Relaxed structures: TiPdAl

In TiPdAl, every Pd atom was replaced by Ni, Zn or Ag. Each began in the structure of TiPdAl, and the atoms and the lattice relaxed within its symmetry.

TiPdAl (P63/mmc), relaxed in PBEsol (our DFT code):
{"group": "P6_3/mmc", "cell": {"a": 4.441, "c": 5.243}, "sites": [["Al", "2d", "1/3", "2/3", 0.75], ["Pd", "2c", "1/3", "2/3", 0.25], ["Ti", "2a", 0, 0, 0]]}

TiPdAl (P63/mmc), relaxed in SG4 (VASP):
{"group": "P6_3/mmc", "cell": {"a": 4.438, "c": 5.259}, "sites": [["Al", "2d", "1/3", "2/3", 0.75], ["Pd", "2c", "1/3", "2/3", 0.25], ["Ti", "2a", 0, 0, 0]]}

TiPdAl (P63/mmc), relaxed in optB88-vdW (VASP):
{"group": "P6_3/mmc", "cell": {"a": 4.485, "c": 5.283}, "sites": [["Al", "2d", "1/3", "2/3", 0.75], ["Pd", "2c", "1/3", "2/3", 0.25], ["Ti", "2a", 0, 0, 0]]}

TiPdAl (P63/mmc), relaxed in HSE06 (our DFT code):
{"group": "P6_3/mmc", "cell": {"a": 4.476, "c": 5.237}, "sites": [["Al", "2d", "1/3", "2/3", 0.75], ["Pd", "2c", "1/3", "2/3", 0.25], ["Ti", "2a", 0, 0, 0]]}

TiPdAl (P63/mmc), relaxed in LDA (SIESTA):
{"group": "P6_3/mmc", "cell": {"a": 4.413, "c": 5.177}, "sites": [["Al", "2d", "1/3", "2/3", 0.75], ["Pd", "2c", "1/3", "2/3", 0.25], ["Ti", "2a", 0, 0, 0]]}

TiNiAl (P63/mmc), relaxed in HSE06 (our DFT code):
{"group": "P6_3/mmc", "cell": {"a": 4.294, "c": 5.102}, "sites": [["Al", "2d", "1/3", "2/3", 0.75], ["Ni", "2c", "1/3", "2/3", 0.25], ["Ti", "2a", 0, 0, 0]]}

TiZnAl (P63/mmc), relaxed in HSE06 (our DFT code):
{"group": "P6_3/mmc", "cell": {"a": 4.271, "c": 5.851}, "sites": [["Al", "2d", "1/3", "2/3", 0.75], ["Ti", "2a", 0, 0, 0], ["Zn", "2c", "1/3", "2/3", 0.25]]}

TiAgAl (P63/mmc), relaxed in PBEsol (our DFT code):
{"group": "P6_3/mmc", "cell": {"a": 4.439, "c": 5.679}, "sites": [["Ag", "2c", "1/3", "2/3", 0.25], ["Al", "2d", "1/3", "2/3", 0.75], ["Ti", "2a", 0, 0, 0]]}

TiAgAl (P63/mmc), relaxed in SG4 (VASP):
{"group": "P6_3/mmc", "cell": {"a": 4.441, "c": 5.685}, "sites": [["Ag", "2c", "1/3", "2/3", 0.25], ["Al", "2d", "1/3", "2/3", 0.75], ["Ti", "2a", 0, 0, 0]]}

TiAgAl (P63/mmc), relaxed in optB88-vdW (VASP):
{"group": "P6_3/mmc", "cell": {"a": 4.483, "c": 5.738}, "sites": [["Ag", "2c", "1/3", "2/3", 0.25], ["Al", "2d", "1/3", "2/3", 0.75], ["Ti", "2a", 0, 0, 0]]}

TiAgAl (P63/mmc), relaxed in HSE06 (our DFT code):
{"group": "P6_3/mmc", "cell": {"a": 4.46, "c": 5.756}, "sites": [["Ag", "2c", "1/3", "2/3", 0.25], ["Al", "2d", "1/3", "2/3", 0.75], ["Ti", "2a", 0, 0, 0]]}

TiAgAl (P63/mmc), relaxed in LDA (SIESTA):
{"group": "P6_3/mmc", "cell": {"a": 4.405, "c": 5.597}, "sites": [["Ag", "2c", "1/3", "2/3", 0.25], ["Al", "2d", "1/3", "2/3", 0.75], ["Ti", "2a", 0, 0, 0]]}

TiNiAl (P63/mmc), held on the lattice of TiPdAl, spin-polarized, relaxed in PBEsol (our DFT code):
{"group": "P6_3/mmc", "cell": {"a": 4.441, "c": 5.243}, "sites": [["Al", "2d", "1/3", "2/3", 0.75], ["Ni", "2c", "1/3", "2/3", 0.25], ["Ti", "2a", 0, 0, 0]]}

TiNiAl (P63/mmc), held on the lattice of TiPdAl, spin-polarized, relaxed in r2SCAN (VASP) (doubtful):
{"group": "P6_3/mmc", "cell": {"a": 4.451, "c": 5.325}, "sites": [["Al", "2d", "1/3", "2/3", 0.75], ["Ni", "2c", "1/3", "2/3", 0.25], ["Ti", "2a", 0, 0, 0]]}
